Relaxed structures: Fd-3m HfW2(100) on Fm-3m ThN(100)

1 cell of HfW2(100) on 2 of ThN(100), with [01-1] along [001]; the film is strained by −3.4% and −3.4% in the plane and +3.3% along its normal. The learned potential PET-MAD placed the film on the substrate, for up to three pairs of terminations. DFT then relaxed up to 6 Å on each side of the interface, with the rest of the substrate held and the rest of the film rigid, and the same atoms of each slab alone.

The interface (7 Hf, 10 N, 10 Th and 14 W atoms), relaxed in r2SCAN+rVV10:
41
Lattice="3.649 3.649 0 -3.649 3.649 0 0 0 38.4" pbc="T T F"
Th 0.003 3.646 7.009
Th 0.003 7.295 7.009
N -1.819 1.828 7.077
N -1.819 5.477 7.077
N -3.646 3.65 9.387
N 0.003 3.65 9.387
Th -1.822 1.822 9.528
Th -1.822 5.471 9.528
Th 0 0 12.032
N -1.825 1.825 12.032
N 1.825 1.825 12.032
Th 0 3.649 12.032
Th 1.814 1.815 14.616
N 3.633 3.634 14.566
N 0.01 3.66 14.603
Th 1.817 5.466 14.579
Th 0.001 0.003 17.071
N 1.74 5.391 17.099
N 1.925 1.926 17.162
Th -0.082 3.567 17.233
Hf 1.562 5.213 19.237
W 2.277 2.279 19.523
W 0.564 0.565 20.031
Hf -0.344 3.307 20.971
W 2.333 4.135 21.877
W 0.484 5.984 21.877
Hf 1.407 1.409 22.848
W -1.321 2.329 23.847
W 0.507 4.157 23.82
Hf 3.232 3.233 24.81
W 0.495 2.32 25.785
W -1.33 4.145 25.786
Hf 1.407 5.057 26.779
W 0.497 0.497 27.739
W 2.319 2.319 27.738
Hf -0.416 3.234 28.726
W 2.324 4.142 29.698
W 0.496 5.971 29.699
Hf 1.409 1.41 30.618
W -1.265 2.385 31.513
W 0.434 4.09 31.513

The strained slab of Fd-3m HfW2(100) alone (7 Hf and 14 W atoms), relaxed in r2SCAN+rVV10:
21
Lattice="3.649 3.649 0 -3.649 3.649 0 0 0 25.6" pbc="T T F"
Hf 1.385 5.036 6.629
W 0.486 0.488 7.333
W 2.284 2.286 7.332
Hf -0.439 3.212 8.393
W 2.303 4.118 9.318
W 0.467 5.954 9.318
Hf 1.385 1.387 10.294
W -1.355 2.296 11.275
W 0.476 4.127 11.275
Hf 3.21 3.211 12.253
W 0.473 2.299 13.228
W -1.352 4.123 13.229
Hf 1.385 5.036 14.222
W 0.476 0.476 15.182
W 2.297 2.298 15.181
Hf -0.437 3.212 16.169
W 2.302 4.121 17.141
W 0.474 5.95 17.142
Hf 1.387 1.389 18.061
W -1.287 2.364 18.956
W 0.413 4.069 18.956

The interface (7 Hf, 10 N, 10 Th and 14 W atoms), relaxed in r2SCAN+rVV10:
41
Lattice="3.649 3.649 0 -3.649 3.649 0 0 0 38.4" pbc="T T F"
Th 0.003 3.646 6.917
Th 0.003 7.295 6.917
N -1.819 1.828 6.985
N -1.819 5.477 6.985
N -3.646 3.65 9.295
N 0.003 3.65 9.295
Th -1.822 1.822 9.436
Th -1.822 5.471 9.436
Th 0 0 11.94
N -1.825 1.825 11.94
N 1.825 1.825 11.94
Th 0 3.649 11.94
Th -1.821 1.822 14.5
Th 1.821 1.828 14.5
N 0.05 3.644 14.48
N 3.6 3.654 14.48
N -1.669 1.758 17.035
N 1.672 1.893 17.035
Th -3.537 3.562 17.021
Th -0.11 3.737 17.021
W 1.323 2.461 19.043
W 2.329 4.838 19.043
Hf 0.002 5.474 20.302
W 0.881 0.898 21.054
W -0.876 2.753 21.054
Hf 1.827 3.65 22.105
W -2.739 2.751 23.056
W -0.906 4.548 23.057
Hf 0.002 1.825 24.018
W 0.915 4.562 25.011
W -0.91 6.387 25.012
Hf -1.822 3.65 25.988
W -0.908 0.914 26.963
W 0.916 2.739 26.963
Hf 0.004 5.477 27.933
W -0.913 2.742 28.916
W -2.73 4.561 28.917
Hf 1.827 3.652 29.844
W -0.896 4.572 30.877
W 0.91 6.38 30.873
Hf 0.006 1.83 31.596

The strained slab of Fd-3m HfW2(100) alone (7 Hf and 14 W atoms), relaxed in r2SCAN+rVV10:
21
Lattice="3.649 3.649 0 -3.649 3.649 0 0 0 25.6" pbc="T T F"
W 0.973 2.788 6.617
W 2.689 4.512 6.618
Hf 0.006 5.475 7.52
W -0.908 2.741 8.436
W -2.728 4.56 8.437
Hf 1.831 3.65 9.449
W -2.73 2.739 10.409
W -0.907 4.561 10.409
Hf 0.006 1.825 11.385
W 0.919 4.562 12.37
W -0.906 6.387 12.372
Hf -1.818 3.65 13.348
W -0.904 0.914 14.323
W 0.919 2.739 14.323
Hf 0.007 5.477 15.293
W -0.909 2.742 16.276
W -2.726 4.561 16.277
Hf 1.831 3.652 17.204
W -0.892 4.572 18.237
W 0.914 6.38 18.232
Hf 0.01 1.83 18.956
